Relaxed structures: P-3m1 HfS2(0001) on I41/amd CaCrO4(100)

4 cells of HfS2(0001) on 1 of CaCrO4(100), with [1-100] along [001]; the film is strained by −0.5% and −0.6% in the plane and +0.6% along its normal. The learned potential PET-MAD placed the film on the substrate, for up to three pairs of terminations. DFT then relaxed up to 6 Å on each side of the interface, with the rest of the substrate held and the rest of the film rigid, and the same atoms of each slab alone.

The interface (10 Ca, 10 Cr, 16 Hf, 40 O and 32 S atoms), relaxed in r2SCAN+rVV10:
108
Lattice="6.2562 0 0 0 7.2173 0 0 0 53.76" pbc="T T F"
O 2.572 3.602 7.005
O 2.122 7.202 7.005
O 4.175 1.289 8.179
O 0.521 2.297 8.182
Cr 1.538 3.598 8.235
O 0.517 4.896 8.192
O 4.177 5.907 8.195
Cr 3.156 7.206 8.234
Ca 4.638 3.598 8.355
Ca 0.053 7.207 8.354
O 2.506 3.594 9.575
O 2.188 7.212 9.574
O 5.704 0.003 10.583
O 5.249 3.6 10.583
O 3.702 1.297 11.886
O 0.99 2.306 11.893
Ca 3.116 3.607 11.862
Cr 6.25 3.605 11.883
O 0.987 4.906 11.883
O 3.708 5.914 11.882
Ca 1.578 7.215 11.86
Cr 4.701 7.216 11.882
O 5.702 0 13.176
O 5.247 3.609 13.176
O 2.119 0 14.166
O 2.574 3.609 14.166
Ca 0 0 15.475
Cr 3.128 0 15.475
O 4.138 1.309 15.475
O 0.554 2.299 15.475
Cr 1.564 3.609 15.475
Ca 4.692 3.609 15.475
O 0.554 4.918 15.475
O 4.138 5.908 15.475
O 2.119 0 16.785
O 2.574 3.609 16.785
O 5.702 0 17.775
O 5.247 3.609 17.775
Ca 1.573 0.002 19.084
Cr 4.699 0.001 19.07
O 3.704 1.302 19.063
O 0.99 2.309 19.062
Ca 3.124 3.61 19.075
Cr 6.252 3.611 19.067
O 0.99 4.912 19.058
O 3.704 5.918 19.063
O 5.7 0.001 20.373
O 5.249 3.613 20.367
O 2.508 3.618 21.337
O 2.194 0.005 21.353
Ca 0.047 0.008 22.633
Ca 4.648 3.618 22.611
Cr 3.158 0.009 22.69
O 0.517 2.315 22.723
Cr 1.534 3.617 22.667
O 0.517 4.919 22.725
O 4.176 1.311 22.756
O 4.176 5.925 22.764
O 2.116 0.011 23.916
O 2.572 3.618 23.896
S 6.082 0.012 26.133
S 6.085 3.62 26.134
S 2.991 1.812 26.197
S 2.991 5.429 26.197
Hf 4.008 0.012 27.644
Hf 0.896 1.817 27.583
Hf 4.013 3.62 27.639
Hf 0.896 5.424 27.584
S 1.909 3.62 29.048
S 1.904 0.012 29.051
S 5.081 1.816 29.066
S 5.081 5.425 29.066
S 6.106 0.009 32.061
S 2.978 1.814 32.061
S 6.106 3.618 32.061
S 2.978 5.422 32.061
Hf 4.025 0.01 33.506
Hf 0.897 1.814 33.506
Hf 4.025 3.619 33.506
Hf 0.897 5.423 33.506
S 1.938 0.011 34.952
S 5.066 1.815 34.952
S 1.938 3.619 34.952
S 5.066 5.424 34.952
S 6.106 0.009 37.979
S 2.978 1.814 37.979
S 6.106 3.618 37.979
S 2.978 5.422 37.979
Hf 4.025 0.01 39.424
Hf 0.897 1.814 39.424
Hf 4.025 3.619 39.424
Hf 0.897 5.423 39.424
S 1.938 0.011 40.87
S 5.066 1.815 40.87
S 1.938 3.619 40.87
S 5.066 5.424 40.87
S 6.105 0.007 43.878
S 2.977 1.811 43.878
S 6.105 3.615 43.878
S 2.977 5.42 43.878
Hf 4.022 0.002 45.322
Hf 0.894 1.806 45.322
Hf 4.022 3.61 45.322
Hf 0.894 5.415 45.322
S 1.938 0.008 46.767
S 5.066 1.812 46.767
S 1.938 3.616 46.767
S 5.066 5.421 46.767

The strained slab of P-3m1 HfS2(0001) alone (16 Hf and 32 S atoms), relaxed in r2SCAN+rVV10:
48
Lattice="6.2562 0 0 0 7.2173 0 0 0 33.6" pbc="T T F"
S 6.109 0.011 6.502
S 2.981 1.815 6.502
S 6.109 3.62 6.502
S 2.981 5.424 6.502
Hf 4.027 0.01 7.947
Hf 0.899 1.815 7.947
Hf 4.027 3.619 7.947
Hf 0.899 5.423 7.947
S 1.942 0.012 9.389
S 5.07 1.816 9.389
S 1.942 3.62 9.389
S 5.07 5.425 9.389
S 6.11 0.006 12.391
S 2.982 1.81 12.391
S 6.11 3.614 12.391
S 2.982 5.419 12.391
Hf 4.028 0.007 13.837
Hf 0.9 1.811 13.837
Hf 4.028 3.615 13.837
Hf 0.9 5.42 13.837
S 1.941 0.007 15.283
S 5.069 1.812 15.283
S 1.941 3.616 15.283
S 5.069 5.42 15.283
S 6.11 0.006 18.309
S 2.982 1.81 18.309
S 6.11 3.614 18.309
S 2.982 5.419 18.309
Hf 4.028 0.007 19.755
Hf 0.9 1.811 19.755
Hf 4.028 3.615 19.755
Hf 0.9 5.42 19.755
S 1.941 0.007 21.201
S 5.069 1.812 21.201
S 1.941 3.616 21.201
S 5.069 5.42 21.201
S 6.109 0.004 24.208
S 2.981 1.808 24.208
S 6.109 3.612 24.208
S 2.981 5.416 24.208
Hf 0.898 1.802 25.652
Hf 4.026 3.607 25.652
Hf 0.898 5.411 25.652
Hf 4.026 7.215 25.652
S 1.942 0.004 27.098
S 5.07 1.809 27.098
S 1.942 3.613 27.098
S 5.07 5.417 27.098
